Relaxed crystal structures

TlCdHfF7 (Cmcm), relaxed in r2SCAN:
{"group": "Cmcm", "cell": {"a": 6.815, "b": 11.052, "c": 8.491}, "sites": [["Tl", "4a", 0, 0, 0], ["Cd", "4c", 0, 0.3082, 0.25], ["Hf", "4c", 0, 0.6932, 0.25], ["F", "4c", 0, 0.5101, 0.25], ["F", "8f", 0, 0.2967, 0.5141], ["F", "8g", 0.1767, 0.8489, 0.25], ["F", "8g", 0.2055, 0.1415, 0.25]]}

LuHfF7 (P21), relaxed in r2SCAN:
{"group": "P2_1", "cell": {"a": 5.943, "b": 5.696, "c": 8.115, "beta": 103.19}, "sites": [["Lu", "2a", 0.3489, 0.25, 0.3131], ["Hf", "2a", 0.8171, 0.7432, 0.2264], ["F", "2a", 0.865, 0.7427, 0.4779], ["F", "2a", 0.7663, 0.7482, 0.9748], ["F", "2a", 0.0721, 0.9814, 0.2458], ["F", "2a", 0.067, 0.5038, 0.236], ["F", "2a", 0.5685, -0.0152, 0.2081], ["F", "2a", 0.5993, 0.4701, 0.2098], ["F", "2a", 0.467, 0.5381, 0.4843]]}

LuHfF7 (P42mc), relaxed in r2SCAN:
{"group": "P4_2mc", "cell": {"a": 5.915, "c": 7.842}, "sites": [["Lu", "2c", 0, 0.5, 0.238], ["Hf", "2c", 0, 0.5, 0.787], ["F", "2c", 0, 0.5, 0.5201], ["F", "4e", 0.1996, 0.5, 1.0005], ["F", "8f", 0.2384, 0.2217, 0.2528]]}

ScHfF7 (P42mc), relaxed in r2SCAN:
{"group": "P4_2mc", "cell": {"a": 5.76, "c": 7.651}, "sites": [["Sc", "2c", 0, 0.5, 0.234], ["Hf", "2c", 0, 0.5, 0.7856], ["F", "2c", 0, 0.5, 0.5122], ["F", "4e", 0.2016, 0.5, 0.0062], ["F", "8f", 0.231, 0.2283, 0.2558]]}

ScHfF7 (P42nm), relaxed in r2SCAN:
{"group": "P4_2nm", "cell": {"a": 5.7, "c": 7.615}, "sites": [["Sc", "2a", 0, 0, 0.23], ["Hf", "2a", 0, 0, 0.777], ["F", "2a", 0, 0, 0.5063], ["F", "4c", 0.1442, 0.1442, 0.0019], ["F", "4c", 0.2522, 0.2522, 0.3016], ["F", "4c", 0.2497, 0.2497, 0.7047]]}

ScHfF7 (Cmmm), relaxed in r2SCAN:
{"group": "Cmmm", "cell": {"a": 8.046, "b": 8.109, "c": 7.613}, "sites": [["Hf", "4k", 0, 0, 0.2284], ["Sc", "4l", 0, 0.5, 0.2758], ["F", "4g", 0.1441, 0, 0], ["F", "2d", 0, 0, 0.5], ["F", "4j", 0, 0.356, 0.5], ["F", "2b", 0.5, 0, 0], ["F", "8o", 0.2468, 0, 0.299], ["F", "8n", 0, 0.2445, 0.2008]]}

TlHfF7 (P42nm), relaxed in r2SCAN:
{"group": "P4_2nm", "cell": {"a": 5.884, "c": 7.834}, "sites": [["Tl", "2a", 0, 0, 0.23], ["Hf", "2a", 0, 0, 0.7742], ["F", "2a", 0, 0, 0.5094], ["F", "4c", 0.1439, 0.1439, 0.9902], ["F", "4c", 0.2605, 0.2605, 0.2981], ["F", "4c", 0.2392, 0.2392, 0.6969]]}

BiHfF7 (P42nm), relaxed in r2SCAN:
{"group": "P4_2nm", "cell": {"a": 6.051, "c": 8.077}, "sites": [["Bi", "2a", 0, 0, 0.23], ["Hf", "2a", 0, 0, 0.7768], ["F", "2a", 0, 0, 0.5265], ["F", "4c", 0.1404, 0.1404, 0.9907], ["F", "4c", 0.2668, 0.2668, 0.2969], ["F", "4c", 0.2342, 0.2342, 0.704]]}

BiHfF7 (P21), relaxed in r2SCAN:
{"group": "P2_1", "cell": {"a": 6.241, "b": 5.724, "c": 8.386, "beta": 101.85}, "sites": [["Bi", "2a", 0.3401, 0.25, 0.3185], ["Hf", "2a", 0.8067, 0.7343, 0.222], ["F", "2a", 0.8543, 0.7301, 0.4681], ["F", "2a", 0.7572, 0.7426, 0.9813], ["F", "2a", 0.0278, 0.9901, 0.2414], ["F", "2a", 0.0573, 0.5099, 0.2309], ["F", "2a", 0.5498, 0.9422, 0.2144], ["F", "2a", 0.6175, 0.4469, 0.2178], ["F", "2a", 0.4344, 0.5738, 0.468]]}
